Relaxed crystal structures

CeGaO3 (Pnma), relaxed in r2SCAN+U:
{"group": "Pnma", "cell": {"a": 5.516, "b": 7.771, "c": 5.463}, "sites": [["Ce", "4c", 0.0296, 0.25, 0.4934], ["Ga", "4a", 0, 0, 0], ["O", "4c", 0.4863, 0.25, 0.5736], ["O", "8d", 0.2156, 0.539, 0.7154]]}

CeNdAl2O6 (R32), relaxed in r2SCAN+U:
{"group": "R32", "cell": {"a": 5.345, "c": 12.953}, "sites": [["Ce", "3a", 0, 0, 0], ["Nd", "3b", 0, 0, 0.5], ["Al", "6c", 0, 0, 0.25], ["O", "9d", 0.5411, 0, 0], ["O", "9e", 0.4547, 0, 0.5]]}

CeYAl2O6 (R32), relaxed in r2SCAN+U:
{"group": "R32", "cell": {"a": 5.309, "c": 12.856}, "sites": [["Ce", "3a", 0, 0, 0], ["Y", "3b", 0, 0, 0.5], ["Al", "6c", 0, 0, 0.2501], ["O", "9d", 0.5503, 0, 0], ["O", "9e", 0.4305, 0, 0.5]]}

CaCeAlSiO6 (R3), relaxed in r2SCAN+U:
{"group": "R3", "cell": {"a": 5.211, "c": 12.739}, "sites": [["Ce", "3a", 0, 0, 0], ["Ca", "3a", 0, 0, 0.5001], ["Al", "3a", 0, 0, 0.25], ["Si", "3a", 0, 0, 0.7501], ["O", "9b", 0.5252, 0.0097, 0.0023], ["O", "9b", 0.4702, 0.9903, 0.4977]]}

CaCe2NdAl3SiO12 (C2/c), relaxed in r2SCAN+U:
{"group": "C2/c", "cell": {"a": 10.542, "b": 10.555, "c": 12.949, "beta": 144.85}, "sites": [["Ca", "4e", 0, -0.0018, 0.25], ["Nd", "4e", 0, 0.5011, 0.25], ["Ce", "8f", 0.2513, 0.7504, 0.7522], ["Si", "4a", 0, 0, 0], ["Al", "4b", 0, 0.5, 0], ["Al", "4c", 0.25, 0.25, 0], ["Al", "4d", 0.25, 0.25, 0.5], ["O", "4e", 0, 0.2687, 0.25], ["O", "4e", 0, 0.7647, 0.25], ["O", "8f", 0.6139, 0.8819, 0.9822], ["O", "8f", 0.8689, 0.6332, 0.486], ["O", "8f", 0.2422, 0.0163, 0.7396], ["O", "8f", 0.3699, 0.6275, 0.482], ["O", "8f", 0.3883, 0.3887, 0.5163]]}

CaLaCe2Al3SiO12 (C2/c), relaxed in r2SCAN+U:
{"group": "C2/c", "cell": {"a": 10.559, "b": 10.572, "c": 12.973, "beta": 144.76}, "sites": [["Ca", "4e", 0, 0.9987, 0.25], ["La", "4e", 0, 0.5007, 0.25], ["Ce", "8f", 0.2503, 0.7499, 0.751], ["Si", "4a", 0, 0, 0], ["Al", "4b", 0, 0.5, 0], ["Al", "4c", 0.25, 0.25, 0], ["Al", "4d", 0.25, 0.25, 0.5], ["O", "4e", 0, 0.2578, 0.25], ["O", "4e", 0, 0.7565, 0.25], ["O", "8f", 0.6242, 0.8821, 0.9921], ["O", "8f", 0.88, 0.6344, 0.4957], ["O", "8f", 0.2403, 0.0074, 0.7396], ["O", "8f", 0.3814, 0.6294, 0.4917], ["O", "8f", 0.3796, 0.3889, 0.5079]]}

CaCeAlGeO6 (R3), relaxed in r2SCAN+U:
{"group": "R3", "cell": {"a": 5.327, "c": 12.944}, "sites": [["Ce", "3a", 0, 0, 0], ["Ca", "3a", 0, 0, 0.5], ["Al", "3a", 0, 0, 0.2497], ["Ge", "3a", 0, 0, 0.7502], ["O", "9b", 0.5447, 0.0014, 0], ["O", "9b", 0.4489, 0.9986, 0.4997]]}

CaCeAlO4 (I4mm), relaxed in r2SCAN+U:
{"group": "I4mm", "cell": {"a": 3.687, "c": 12.258}, "sites": [["Ce", "2a", 0, 0, 0.359], ["Ca", "2a", 0, 0, 0.6439], ["Al", "2a", 0, 0, 0.0136], ["O", "4b", 0, 0.5, 0.0021], ["O", "2a", 0, 0, 0.1678], ["O", "2a", 0, 0, 0.8339]]}

Ca4Ce4Al4Ge3SiO24 (R3), relaxed in r2SCAN+U:
{"group": "R3", "cell": {"a": 10.595, "c": 12.9}, "sites": [["Ce", "3a", 0, 0, 0], ["Ce", "9b", 0.5023, 0.0047, -0.0001], ["Ca", "3a", 0, 0, 0.4989], ["Ca", "9b", 0.4966, -0.006, 0.5001], ["Al", "3a", 0, 0, 0.2496], ["Al", "9b", 0.5001, 0, 0.2497], ["Si", "3a", 0, 0, 0.75], ["Ge", "9b", 0.4998, -0.0001, 0.7501], ["O", "9b", 0.7282, -0.0055, -0.0058], ["O", "9b", 0.2333, 0.005, 0.0045], ["O", "9b", 0.7339, 0.494, 0.0029], ["O", "9b", 0.2243, 0.4995, 0.0007], ["O", "9b", 0.7709, -0.0035, 0.4964], ["O", "9b", 0.2744, 0.0038, 0.5041], ["O", "9b", 0.7797, 0.5007, 0.4991], ["O", "9b", 0.2678, 0.5061, 0.4969]]}
